Relaxed structures from a DFT study of one Kr atom in amorphous ZrO2

They can include metastable forms, forms that only their symmetry keeps from distorting, and reference structures, such as a clean host or a free molecule. Many lattices were held, and may come from another functional. Learned potentials proposed many of the starting structures, and made any amorphous part.

A cell of the film with one added Kr (1 Kr, 72 O and 36 Zr atoms), relaxed in r2SCAN+rVV10:
109
Lattice="10.9329 -0.1221 0.1613 -0.1143 11.279 0.0718 0.1602 0.0705 10.8612" pbc="T T T"
Zr 4.102 4.735 0.126
O 5.113 10.098 0.206
O 1.678 11.111 0.184
O 4.465 2.715 0.427
Zr 10.323 4.647 0.409
O 6.139 7.681 0.397
O 3.672 6.71 0.68
O 2.836 8.953 0.733
O 10.185 1.327 0.752
Zr 9.546 7.813 0.924
Kr 7.929 3.087 1.026
O 1.669 2.397 1.078
O 1.009 5.571 1.115
Zr 8.871 10.945 1.12
O 8.657 5.812 1.155
O 0.506 8.3 1.232
O 5.851 5.195 1.257
O 7.207 0.507 1.53
Zr 4.601 8.369 1.696
O 4.702 0.72 1.92
O 8.444 9.118 1.984
Zr 1.481 9.934 2.008
O 3.426 4.472 2.074
Zr 3.424 2.269 2.241
O 10.365 3.758 2.393
Zr 0.301 1.917 2.599
O 10.429 11.028 2.676
O 2.087 0.552 2.909
O 6.028 9.291 2.858
Zr 1.53 5.02 2.995
O 9.5 7.09 3.144
Zr 6.108 0.002 3.244
O 3.134 9.299 3.203
Zr 5.211 5.088 3.317
O 4.544 7.045 3.253
O 6.958 3.955 3.432
Zr 8.655 5.11 3.442
O 1.558 7.049 3.389
O 1.837 3.057 3.622
O 4.527 3.007 3.838
O 7.106 6.462 3.775
Zr 7.707 8.418 3.849
O 0.735 9.475 3.976
O 8.115 10.715 4.186
O 4.516 0.083 4.466
O 10.819 5.247 4.459
O 3.011 5.317 4.527
O 6.786 1.296 4.645
Zr 3.107 7.503 4.667
Zr 2.598 10.862 4.747
O 10.802 1.359 4.805
Zr 10.804 7.377 4.773
Zr 10.102 10.596 4.765
O 8.694 3.946 5.167
O 9.325 8.714 5.172
Zr 6.705 3.143 5.422
O 5.406 4.801 5.399
O 6.563 9.201 5.423
Zr 3.308 3.492 5.471
O 2.589 1.376 5.921
O 1.38 7.529 6.03
O 3.269 9.256 5.978
O 4.451 7.063 6.243
O 0.815 10.7 6.171
Zr 7.32 11.197 6.221
O 1.26 3.571 6.276
Zr 10.345 4.443 6.271
O 9.542 6.376 6.45
O 4.881 2.565 6.551
Zr 0.514 1.47 6.736
O 9.338 11.2 6.736
Zr 5.322 8.775 6.895
O 7.505 1.792 6.961
O 5.365 10.993 7.021
O 7.057 4.341 7.269
O 3.498 4.638 7.326
Zr 1.551 9.104 7.348
Zr 5.388 5.561 7.37
Zr 4.077 1.003 7.476
O 9.955 2.791 7.493
O 0.248 5.473 7.85
O 7.516 9.721 7.902
O 6.337 7.28 8.041
O 10.479 8.629 8.114
O 2.573 10.754 8.099
Zr 1.775 4.26 8.334
O 2.073 2.191 8.433
Zr 8.067 3.066 8.393
Zr 9.697 6.711 8.461
Zr 9.36 10.244 8.732
O 10.826 0.517 8.804
O 4.778 9.134 8.841
O 2.143 8.422 9.172
O 8.72 4.988 9.429
O 4.403 0.751 9.472
O 5.656 5.118 9.504
O 6.982 2.088 9.663
Zr 6.601 9.101 9.744
O 2.639 5.362 9.799
O 0.38 3.576 9.859
O 8.412 7.706 9.899
Zr 3.367 10.178 9.912
Zr 1.026 1.553 10.19
O 7.832 10.724 10.189
O 10.824 6.609 10.305
Zr 7.165 5.994 10.621
O 10.051 9.737 10.72
Zr 1.994 7.232 10.828
Zr 5.833 1.038 10.927

A cell of the film with one added Kr (1 Kr, 72 O and 36 Zr atoms), relaxed in r2SCAN+rVV10:
109
Lattice="10.9329 -0.1221 0.1613 -0.1143 11.279 0.0718 0.1602 0.0705 10.8612" pbc="T T T"
Zr 5.764 1.053 0.123
Zr 4.079 4.736 0.142
O 5.145 10.073 0.247
O 1.713 11.098 0.184
O 4.458 2.723 0.431
Zr 10.375 4.623 0.434
O 6.158 7.637 0.453
O 10.208 1.332 0.663
O 3.681 6.708 0.704
O 2.852 8.953 0.747
Zr 9.539 7.802 0.958
O 1.733 2.352 1.057
O 1.064 5.619 1.104
Zr 8.883 10.972 1.078
O 8.637 5.602 1.25
O 0.499 8.316 1.233
O 5.84 5.131 1.303
O 7.168 0.394 1.52
Zr 4.606 8.362 1.714
O 4.758 0.755 1.94
O 8.428 9.144 1.972
Zr 1.483 9.93 2.016
O 3.41 4.464 2.096
Zr 3.453 2.269 2.26
O 10.605 3.784 2.318
Zr 0.386 1.884 2.571
O 10.463 11.003 2.647
O 2.122 0.54 2.901
Kr 8.603 2.123 2.944
O 6.01 9.291 2.903
Zr 1.494 5.012 2.987
O 9.474 7.127 3.126
O 3.12 9.279 3.222
Zr 6.095 -0.02 3.302
O 4.532 7.044 3.284
Zr 5.143 5.078 3.356
O 1.522 7.037 3.421
O 6.881 4.004 3.482
Zr 8.559 5.181 3.48
O 1.852 3.041 3.628
O 7.094 6.512 3.85
O 4.512 3.001 3.89
Zr 7.715 8.467 3.858
O 0.739 9.486 4.002
O 8.102 10.731 4.208
O 4.483 0.067 4.46
O 10.747 5.243 4.457
O 3 5.308 4.537
Zr 3.086 7.5 4.687
O 6.701 1.271 4.81
O 10.876 1.314 4.824
Zr 10.788 7.367 4.804
Zr 10.101 10.602 4.773
Zr 2.565 10.848 4.769
O 8.621 3.973 5.237
O 9.322 8.723 5.187
O 6.559 9.223 5.448
Zr 6.653 3.155 5.537
Zr 3.268 3.487 5.497
O 5.404 4.812 5.451
O 2.58 1.364 5.93
O 3.246 9.254 5.998
O 1.354 7.528 6.053
O 0.808 10.685 6.213
O 1.224 3.574 6.281
Zr 10.297 4.447 6.295
O 4.417 7.062 6.275
Zr 7.294 11.175 6.296
O 9.523 6.386 6.476
O 4.84 2.586 6.601
O 9.444 -0.059 6.668
Zr 0.515 1.472 6.737
Zr 5.328 8.749 6.923
O 5.328 10.942 7.039
O 7.391 1.711 7.22
O 3.469 4.657 7.324
O 7.025 4.289 7.375
Zr 5.376 5.561 7.409
Zr 1.555 9.106 7.377
Zr 4.077 0.99 7.497
O 9.927 2.787 7.52
O 0.218 5.47 7.874
O 7.529 9.681 7.934
O 6.364 7.257 8.005
O 10.476 8.613 8.147
O 2.597 10.764 8.149
Zr 1.767 4.275 8.339
O 2.115 2.202 8.424
Zr 8.096 3.046 8.529
Zr 9.675 6.706 8.503
Zr 9.374 10.252 8.723
O 10.864 0.499 8.792
O 4.812 9.086 8.887
O 2.173 8.437 9.182
O 4.555 0.75 9.466
O 8.743 4.965 9.496
O 5.639 5.147 9.543
O 2.648 5.392 9.786
Zr 6.622 9.088 9.806
O 0.435 3.567 9.869
Zr 3.432 10.191 9.946
O 8.399 7.648 9.972
O 7.838 10.785 10.149
Zr 1.077 1.538 10.166
O 7.295 2.383 10.188
O 10.808 6.614 10.344
Zr 7.17 5.909 10.703
O 10.024 9.708 10.716
Zr 2.01 7.254 10.831

A cell of the film with one added Kr (1 Kr, 72 O and 36 Zr atoms), relaxed in r2SCAN+rVV10:
109
Lattice="10.9329 -0.1221 0.1613 -0.1143 11.279 0.0718 0.1602 0.0705 10.8612" pbc="T T T"
O 1.597 11.061 0.167
O 4.381 2.827 0.345
Zr 10.275 4.549 0.333
O 5.139 10.068 0.282
O 6.189 7.724 0.482
O 10.173 1.376 0.552
O 3.69 6.753 0.634
O 2.828 8.966 0.767
Zr 9.571 7.808 0.874
Zr 8.902 11.038 1.023
O 1.637 2.338 1.056
O 0.958 5.496 1.058
O 8.632 5.688 1.13
O 5.831 5.213 1.197
O 0.513 8.306 1.156
O 7.356 0.725 1.5
Zr 4.609 8.455 1.704
O 4.864 0.896 1.844
O 8.419 9.141 1.839
O 3.404 4.501 1.994
Zr 1.465 9.942 2.003
Zr 3.431 2.281 2.142
O 10.178 3.642 2.259
Zr 0.29 1.938 2.579
O 10.424 11.117 2.604
O 2.162 0.516 2.918
O 6.024 9.421 2.856
Zr 1.524 5.039 2.966
O 9.484 7.078 3.001
Zr 6.306 0.151 3.158
O 6.956 3.876 3.235
Zr 5.207 5.11 3.194
O 4.561 7.068 3.248
O 3.132 9.299 3.241
Zr 8.675 5.024 3.29
O 1.562 7.035 3.327
O 1.824 3.052 3.578
O 7.102 6.389 3.604
O 4.553 3.002 3.743
Zr 7.706 8.348 3.681
O 0.592 9.364 3.815
O 8.083 10.576 4.061
O 10.747 5.213 4.349
O 4.762 0.08 4.416
O 2.954 5.295 4.5
Zr 3.091 7.469 4.647
Zr 10.757 7.313 4.714
Zr 10.146 10.544 4.681
Zr 2.863 10.856 4.706
O 10.843 1.3 4.832
O 7.039 1.209 4.929
O 8.683 3.843 5.025
O 9.251 8.624 5.038
Zr 6.684 3.178 5.193
O 5.357 4.844 5.241
Zr 3.345 3.441 5.391
O 6.539 8.913 5.429
O 2.786 1.362 5.873
O 1.363 7.621 5.934
O 3.365 9.23 5.961
O 0.976 10.657 6.004
Zr 7.317 10.674 6.073
O 4.985 2.519 6.32
O 1.134 3.446 6.306
Zr 10.214 4.373 6.301
O 4.303 6.983 6.309
O 9.528 6.348 6.413
O 9.33 10.772 6.557
Zr 0.905 1.326 6.664
O 6.961 4.231 7.022
Zr 5.279 8.626 6.988
O 5.472 10.948 7.067
O 3.518 4.477 7.253
Zr 5.358 5.461 7.253
Zr 1.661 9.135 7.32
Zr 4.398 1.149 7.698
Kr 8.226 1.276 7.772
O 9.448 3.458 7.812
O 0.377 5.59 7.754
O 7.54 9.542 7.94
O 6.287 7.123 7.964
O 10.573 8.611 8.065
O 2.706 10.796 8.064
Zr 1.776 4.276 8.281
O 2.163 2.17 8.374
Zr 9.762 6.725 8.409
O 10.939 0.452 8.602
Zr 9.415 10.144 8.707
O 5.921 2.168 8.795
Zr 7.568 3.544 8.844
O 4.829 9.085 8.91
O 2.166 8.419 9.153
O 5.859 4.98 9.437
O 8.689 5.224 9.478
O 4.279 0.734 9.743
O 2.705 5.423 9.694
O 0.488 3.578 9.785
O 8.441 7.808 9.903
Zr 6.625 9.202 9.865
Zr 3.409 10.195 9.957
Zr 1.069 1.51 10.107
O 7.833 10.865 10.138
O 10.823 6.58 10.281
O 10.089 9.776 10.641
O 7.499 2.893 10.708
Zr 7.2 6.078 10.685
Zr 6.008 1.454 10.845
Zr 1.985 7.231 10.796
Zr 4.287 4.883 10.909

A cell of the film with one added Kr (1 Kr, 72 O and 36 Zr atoms), relaxed in r2SCAN+rVV10:
109
Lattice="11.0391 -0.1077 0.1213 -0.1052 10.7822 0.0279 0.1221 0.0259 10.953" pbc="T T T"
Zr 2.39 5.201 0.241
O 8.163 1.601 0.507
Zr 7.818 3.7 0.534
O 10.98 1.492 0.633
O 2.501 3.292 0.589
O 5.737 2.867 0.817
O 8.938 8.28 0.942
O 6.073 0.053 1.026
O 0.694 5.482 1.289
Zr 5.435 6.197 1.332
Zr 10.672 7.307 1.512
O 1.909 10.053 1.514
O 9.536 3.55 1.606
Zr 7.278 9.256 1.629
O 3.829 1.204 1.731
Zr 1.664 1.43 1.675
Zr 4.047 9.818 1.707
O 7.192 5.209 1.814
O 3.408 6.164 1.76
O 5.455 8.245 1.833
Zr 9.472 1.494 2.179
Zr 5.846 1.573 2.426
O 1.337 7.696 2.426
O 9.553 6.12 2.674
O 8.299 10.572 2.718
O 0.03 0.604 2.884
O 1.492 3.087 2.941
O 7.597 2.353 3.007
Zr 10.771 4.425 2.991
O 10.347 8.729 3.159
O 7.554 8.131 3.384
O 3.413 8.71 3.368
O 5.412 10.333 3.421
O 5.629 6.332 3.479
Zr 2.587 6.562 3.593
Zr 1.194 9.452 3.582
O 10.121 2.685 3.933
Zr 7.828 6.131 3.855
O 2.145 0.785 4.018
O 3.615 4.681 4.067
O 4.837 1.867 4.204
O 0.874 5.576 4.196
Zr 5.406 8.254 4.271
Zr 2.982 2.815 4.425
Zr 8.995 9.542 4.494
O 6.791 4.425 4.672
O 9.347 4.923 4.808
Zr 8.25 3.045 4.886
O 9.034 0.895 5.047
Zr 0.197 1.433 4.994
O 1.516 7.902 5.063
O 3.917 6.934 5.165
O -0.041 10.08 5.237
O 6.884 9.526 5.335
Zr 5.523 0.238 5.421
Zr 5.11 5.23 5.539
O 9.15 7.543 5.506
O 6.528 6.942 5.701
O 1.497 2.938 5.798
Zr 10.834 6.329 5.823
O 6.781 1.781 6.017
O 4.432 9.224 6.115
O 4.042 3.466 6.3
O 1.624 5.802 6.709
O 8.872 9.761 6.684
O 8.96 3.05 6.779
Zr 2.81 7.595 6.797
Kr 2.189 0.259 6.871
O 4.646 0.772 7.148
Zr 7.493 8.222 7.06
Zr 8.455 0.974 7.155
O 10.605 1.028 7.161
O 6.278 4.477 7.391
O 0.678 8.009 7.419
O 4.061 5.962 7.514
Zr 2.389 4.101 7.569
O 10.14 5.513 7.622
Zr 5.48 2.524 7.733
Zr 10.642 9.695 7.665
O 6.795 10.307 7.945
Zr 8.446 4.346 8.267
O 7.712 6.456 8.285
O 5.739 8.001 8.287
O 2.951 8.866 8.459
Zr 4.824 9.801 8.501
O 7.311 2.216 8.584
O 1.209 2.899 8.575
O 9.434 8.294 8.607
O 4.004 3.323 8.922
Zr 5.674 5.946 8.91
Zr 0.183 6.655 8.95
O 9.173 0.491 9.068
O 0.474 10.524 9.247
O 1.777 5.476 9.309
O 5.283 0.946 9.531
Zr 10.834 1.739 9.543
O 9.507 3.369 9.701
O 7.12 4.579 9.88
Zr 7.302 0.589 10.037
Zr 8.332 7.557 10.114
Zr 2.007 9.674 10.273
O 2.55 0.949 10.505
O 9.83 6.223 10.497
O 0.922 7.955 10.545
O 7.435 9.44 10.455
O 4.506 5.454 10.552
O 4.059 9.46 10.634
Zr 4.108 2.229 10.673
O 6.488 6.992 10.668

A cell of the film with one added Kr (1 Kr, 72 O and 36 Zr atoms), relaxed in r2SCAN+rVV10:
109
Lattice="11.0391 -0.1077 0.1213 -0.1052 10.7822 0.0279 0.1221 0.0259 10.953" pbc="T T T"
Zr 2.395 5.269 0.214
O 8.172 1.569 0.537
O 0.008 1.855 0.507
Zr 7.875 3.692 0.475
Kr 10.195 9.908 0.499
O 2.547 3.36 0.612
O 5.806 2.828 0.728
O 6.061 0.009 0.955
O 8.604 7.784 1.142
O 0.711 5.432 1.342
Zr 5.474 6.183 1.289
Zr 10.627 7.184 1.525
O 1.945 10.1 1.531
Zr 1.687 1.482 1.627
Zr 7.257 9.203 1.649
O 3.859 1.231 1.721
O 9.484 3.548 1.694
O 3.438 6.222 1.715
Zr 4.035 9.831 1.667
O 7.191 5.168 1.766
O 5.442 8.243 1.842
Zr 9.476 1.487 2.213
Zr 5.891 1.551 2.365
O 1.294 7.698 2.397
O 8.291 10.541 2.737
O 9.611 6.054 2.791
O 0.105 0.619 2.874
O 1.524 3.046 2.994
O 7.609 2.283 3.082
Zr 10.81 4.347 3.056
O 10.316 8.718 3.193
O 3.396 8.719 3.321
O 5.39 10.349 3.37
O 5.664 6.316 3.457
Zr 2.566 6.549 3.543
O 7.5 8.156 3.471
Zr 1.196 9.45 3.58
Zr 7.85 6.142 3.906
O 10.131 2.622 3.991
O 3.605 4.673 4.044
O 4.879 1.91 4.14
O 0.882 5.555 4.206
Zr 5.375 8.258 4.223
O 2.189 0.735 4.256
Zr 3.011 2.783 4.468
Zr 8.973 9.501 4.535
O 6.826 4.438 4.713
Zr 8.252 3.01 4.923
O 9.361 4.865 4.885
O 1.532 7.886 5.002
O 9.042 0.816 5.112
Zr 0.265 1.39 5.065
O 3.899 6.932 5.103
O 6.817 9.601 5.347
O 0.016 10.044 5.304
Zr 5.39 0.275 5.364
O 9.111 7.488 5.449
Zr 5.091 5.234 5.496
O 6.448 6.968 5.698
Zr 10.817 6.308 5.826
O 1.546 2.895 5.867
O 4.366 9.239 6.048
O 6.734 1.73 6.056
O 4.095 3.488 6.27
O 1.638 5.784 6.654
Zr 2.794 7.615 6.728
O 8.95 2.974 6.825
O 8.861 9.64 6.812
Zr 7.255 8.298 7.035
O 4.391 0.813 7.061
Zr 8.447 0.914 7.177
O 10.679 0.986 7.158
O 0.664 7.948 7.295
O 6.304 4.482 7.449
Zr 2.423 4.137 7.544
O 4.053 5.953 7.464
O 10.125 5.526 7.648
Zr 10.721 9.658 7.645
Zr 5.463 2.49 7.713
O 6.715 10.337 7.978
Zr 8.449 4.365 8.237
O 7.695 6.631 8.224
O 5.547 8.051 8.23
O 2.812 9.02 8.312
Zr 4.662 9.91 8.403
O 7.277 2.23 8.638
O 1.183 3.019 8.587
O 4 3.327 8.884
Zr 5.643 5.992 8.889
Zr 0.205 6.716 8.964
O 9.786 8.308 8.958
O 0.697 10.659 9.018
O 9.182 0.54 9.077
O 1.851 5.529 9.272
O 5.233 0.963 9.472
Zr 10.881 1.803 9.501
O 9.484 3.382 9.702
O 7.261 4.789 9.889
Zr 7.273 0.561 10.04
Zr 8.333 7.452 10.126
Zr 2.011 9.695 10.234
O 2.553 1.002 10.531
O 4.547 5.366 10.539
O 9.912 6.179 10.542
O 7.63 9.426 10.485
O 6.365 7.098 10.594
O 1.099 7.873 10.555
O 4.016 9.479 10.551
Zr 4.115 2.296 10.656

A cell of the film with one added Kr (1 Kr, 72 O and 36 Zr atoms), relaxed in r2SCAN+rVV10:
109
Lattice="11.2034 0.2248 0.1488 0.2225 10.8164 -0.2101 0.1479 -0.2102 11.0925" pbc="T T T"
Zr 3.075 7.887 0.07
O 2.445 1.546 0.403
O 1.179 3.808 0.381
Zr 0.258 2.038 0.521
Zr 3.277 3.74 0.492
O 5.354 4.406 0.5
O 9.259 0.958 0.734
Kr 5.212 1.366 0.683
Zr 0.666 5.752 0.693
O 6.872 7.324 0.685
O 6.871 9.9 0.73
Zr 8.459 3.263 0.894
O 9.7 5.422 0.883
O 2.788 5.495 1.363
O 10.798 9.92 1.436
O 1.592 7.635 1.616
O 4.415 7.547 1.708
Zr 5.814 5.849 1.762
O 9.138 7.82 1.893
O 10.079 2.88 2.074
O 7.553 4.65 2.122
Zr 3.007 1.049 2.414
Zr 7.343 8.796 2.366
O 0.812 1.082 2.461
O 3.576 3.072 2.453
Zr 9.666 0.785 2.746
O 7.738 1.827 2.674
O 11.193 6.218 2.801
Zr 11.076 8.467 2.808
O 2.963 9.965 2.767
Zr 9.013 5.92 2.891
Zr 2.871 6.789 3.136
O 7.103 6.834 3.218
O 5.009 0.493 3.333
O 4.709 5.518 3.45
O 8.405 10.26 3.41
O 10.908 10.157 3.929
O 6.172 8.889 4.114
O 2.142 5.141 4.242
Zr 4.327 9.788 4.245
Zr 6.733 1.238 4.269
O 1.284 7.692 4.288
O 2.633 1.66 4.357
O 9.796 7.719 4.377
Zr 3.637 3.691 4.521
O 9.713 4.929 4.533
Zr 0.83 0.58 4.595
O 10.205 1.776 4.607
O 3.886 7.788 4.615
O 5.457 2.843 4.766
Zr 0.261 5.829 4.846
Zr 5.742 6.864 4.907
O 7.803 2.679 5.417
Zr 9.268 9.522 5.443
O 2.506 10.116 5.382
O 7.212 5.632 5.596
Zr 9.679 3.313 5.816
O 4.784 0.212 6.026
O 4.642 5.145 5.955
O 7.483 0.068 6.084
O 0.282 4.142 6.1
Zr 6.406 3.901 6.343
O 0.97 1.514 6.384
O 10.951 10.254 6.447
O 3.258 2.921 6.503
Zr 1.483 8.619 6.536
O 0.447 6.805 6.587
O 8.569 8.201 6.689
Zr 2.975 0.892 6.898
O 5.794 7.406 6.898
O 8.474 4.426 7.304
Zr 7.84 6.554 7.468
O 2.972 7.794 7.497
Zr 6.087 0.341 7.615
Zr 1.583 3.508 7.565
O 10.105 2.52 7.771
O 2.454 5.289 7.802
Zr 4.258 6.28 7.843
O 1.998 10.291 7.814
O 6.3 2.312 7.867
O 6.045 4.989 8.177
Zr 11.125 0.81 8.264
O 4.181 0.418 8.526
O 0.371 8.453 8.468
Zr 0.713 6.443 8.644
O 1.821 1.828 8.683
O 9.649 6.244 8.801
Zr 9.606 4.099 9.041
O 0.356 4.414 9.018
O 6.791 10.059 9.04
O 9.717 10.809 8.993
O 7.352 7.227 9.271
Zr 6.11 3.581 9.641
O 4.12 3.376 9.701
O 4.694 6.976 9.804
Zr 2.658 -0.102 9.905
O 0.497 0.309 10.184
O 2.086 6.274 10.213
O 7.993 4.585 10.282
Zr 6.146 8.457 10.296
O 7.449 2.067 10.434
Zr 11.001 9.436 10.445
Zr 8.035 0.044 10.541
O 9.021 8.85 10.511
O 10.14 2.852 10.555
O 1.924 9.083 10.553
O 4.351 9.448 10.557
Zr 8.905 6.796 10.741
O 10.995 7.234 10.803

A cell of the film with one added Kr (1 Kr, 72 O and 36 Zr atoms), relaxed in r2SCAN+rVV10:
109
Lattice="11.2034 0.2248 0.1488 0.2225 10.8164 -0.2101 0.1479 -0.2102 11.0925" pbc="T T T"
Zr 3.064 8.033 0.128
O 1.188 3.777 0.289
O 2.569 1.532 0.393
O 5.231 4.568 0.439
Zr 0.26 2.014 0.478
Zr 3.277 3.697 0.567
O 9.284 0.913 0.687
Zr 0.684 5.74 0.711
O 6.853 7.399 0.697
O 6.825 10.01 0.716
Zr 8.416 3.248 0.899
O 9.709 5.453 0.882
O 10.773 9.867 1.403
O 1.585 7.645 1.618
O 2.615 5.339 1.655
O 4.385 7.476 1.696
Zr 5.82 5.895 1.763
O 9.107 7.84 1.898
O 10.071 2.834 2.021
O 7.54 4.669 2.102
O 0.796 0.893 2.336
Zr 3.259 0.884 2.286
O 3.789 2.926 2.397
Zr 7.308 8.851 2.356
O 3.117 9.789 2.607
Zr 9.679 0.76 2.708
O 7.774 1.853 2.673
O 11.171 6.254 2.822
Zr 11.045 8.454 2.79
Zr 8.999 5.942 2.902
O 5.144 0.409 3.156
Zr 2.852 6.847 3.184
O 7.107 6.864 3.229
Kr 0.977 3.403 3.39
O 8.401 10.266 3.382
O 4.741 5.534 3.469
O 10.889 10.136 3.913
O 6.177 8.898 4.127
Zr 6.754 1.264 4.242
Zr 4.33 9.802 4.22
O 2.816 1.307 4.252
O 1.236 7.76 4.314
O 9.767 7.714 4.395
Zr 0.864 0.526 4.478
Zr 3.736 3.798 4.504
O 9.676 4.943 4.549
O 2.292 5.405 4.549
O 10.178 1.731 4.574
O 3.909 7.824 4.674
O 5.477 2.851 4.794
Zr 0.239 5.891 4.899
Zr 5.759 6.882 4.922
O 2.486 10.046 5.344
O 7.814 2.697 5.429
Zr 9.246 9.524 5.424
O 7.224 5.677 5.66
Zr 9.694 3.29 5.803
O 4.812 0.261 5.946
O 7.487 0.088 6.041
O 4.701 5.142 5.963
O 0.239 4.191 6.133
O 0.959 1.487 6.258
O 3.176 2.936 6.34
Zr 6.442 3.919 6.399
O 10.915 10.216 6.444
Zr 1.422 8.627 6.529
O 0.402 6.799 6.642
O 8.532 8.241 6.711
Zr 2.951 0.895 6.787
O 5.753 7.445 6.923
O 8.46 4.413 7.331
Zr 1.562 3.535 7.54
Zr 7.871 6.585 7.512
Zr 6.093 0.326 7.572
O 2.74 7.671 7.686
O 10.178 2.565 7.765
O 1.982 10.299 7.754
O 6.363 2.274 7.902
O 2.589 5.188 7.907
Zr 4.297 6.32 7.882
Zr 11.099 0.798 8.217
O 5.957 4.941 8.248
O 4.169 0.357 8.413
O 1.845 1.83 8.584
O 11.494 8.709 8.605
Zr 0.915 6.532 8.703
O 9.579 6.261 8.838
Zr 9.626 4.141 9.046
O 0.375 4.521 8.994
O 6.794 10.059 9.006
O 9.453 0.062 9.197
O 7.3 7.215 9.304
Zr 6.059 3.482 9.704
Zr 2.695 -0.043 9.845
O 4.151 3.051 9.823
O 4.647 7.156 9.79
O 0.52 0.347 10.129
O 7.973 4.454 10.295
O 2.205 6.242 10.348
Zr 6.138 8.527 10.291
Zr 10.959 9.488 10.415
O 10.092 2.832 10.533
O 8.985 8.867 10.514
O 1.918 9.119 10.453
Zr 7.959 0.075 10.587
Zr 8.914 6.841 10.749
O 4.36 9.608 10.678
O 7.143 1.972 10.766
O 11.042 7.257 10.782

A cell of the film with one added Kr (1 Kr, 72 O and 36 Zr atoms), relaxed in r2SCAN+rVV10:
109
Lattice="11.2034 0.2248 0.1488 0.2225 10.8164 -0.2101 0.1479 -0.2102 11.0925" pbc="T T T"
Zr 3.062 7.895 -0.011
O 2.572 1.615 0.304
O 1.141 3.818 0.321
Zr 3.231 3.841 0.431
Zr 0.33 2.036 0.501
Kr 5.433 1.502 0.614
O 5.339 4.436 0.6
Zr 0.613 5.77 0.692
O 6.935 7.293 0.738
O 6.748 9.871 0.732
O 8.612 1.133 0.831
O 9.681 5.461 0.946
Zr 8.497 3.321 1.09
O 10.692 10.118 1.343
O 2.653 5.465 1.386
O 1.578 7.686 1.539
O 4.378 7.473 1.565
Zr 5.789 5.901 1.927
O 9.154 7.929 1.887
O 10.112 2.873 2.085
Zr 3.063 1.098 2.337
O 7.555 4.741 2.257
O 0.864 1.183 2.369
O 3.562 3.121 2.356
Zr 7.325 8.92 2.369
Zr 11.086 8.565 2.716
Zr 9.546 0.856 2.76
O 11.179 6.304 2.792
O 2.798 10.115 2.842
O 7.746 2.039 3.01
Zr 8.952 6.087 2.966
Zr 2.819 6.768 3.081
O 4.942 0.628 3.263
O 7.003 7.01 3.307
O 8.394 10.361 3.418
O 4.594 5.455 3.467
O 10.907 10.212 3.858
O 6.211 9.182 4.11
O 1.3 7.739 4.23
O 3.968 7.868 4.218
O 2.627 1.781 4.272
O 2.095 5.151 4.258
O 9.796 7.772 4.342
Zr 4.291 9.913 4.253
Zr 3.584 3.696 4.406
Zr 0.903 0.587 4.521
Zr 6.646 1.264 4.494
O 9.653 4.955 4.502
O 10.215 1.789 4.627
O 5.5 3.139 4.766
Zr 0.243 5.901 4.823
Zr 5.696 7.3 5.211
O 2.528 10.248 5.378
Zr 9.426 9.57 5.46
O 7.292 5.933 5.607
O 7.715 2.617 5.773
Zr 9.669 3.335 5.798
O 4.939 0.612 5.874
O 0.208 4.181 6.025
O 7.728 10.686 5.956
Zr 6.51 4.249 6.209
O 4.726 5.686 6.215
O 4.56 8.989 6.234
O 1.061 1.536 6.345
O 11.138 10.296 6.374
O 3.25 3.039 6.472
O 0.555 6.858 6.541
Zr 1.768 8.587 6.593
Zr 3.126 0.999 6.879
O 6.635 8.019 6.892
O 9.247 8.275 6.894
Zr 6.062 10.037 7.076
O 8.553 4.545 7.288
Zr 1.396 3.396 7.503
Zr 8.195 6.759 7.469
O 2.246 5.162 7.693
O 10.284 2.582 7.777
O 2.841 7.511 7.847
O 2.115 10.273 7.802
O 6.033 4.722 8.13
Zr 11.245 0.76 8.185
Zr 4.037 5.778 8.21
O 4.297 0.331 8.44
O 0.412 8.488 8.428
Zr 0.759 6.455 8.598
O 1.955 1.805 8.659
O 9.741 6.232 8.901
O 0.323 4.369 9.037
O 6.761 9.85 9.022
Zr 9.592 4.055 9.091
O 9.589 0.026 9.171
O 7.417 7.1 9.29
O 7.272 2.03 9.592
O 4.072 3.921 9.602
Zr 6.191 3.697 9.814
O 4.747 6.896 9.822
Zr 2.75 -0.103 9.86
O 0.527 0.352 10.157
O 2.131 6.185 10.163
Zr 7.96 0.121 10.253
Zr 6.178 8.365 10.349
O 7.982 4.54 10.406
Zr 11.006 9.453 10.366
O 9 8.908 10.463
O 1.933 9.132 10.529
O 4.373 9.418 10.528
O 10.046 2.796 10.63
Zr 8.931 6.854 10.791
O 11.038 7.302 10.833
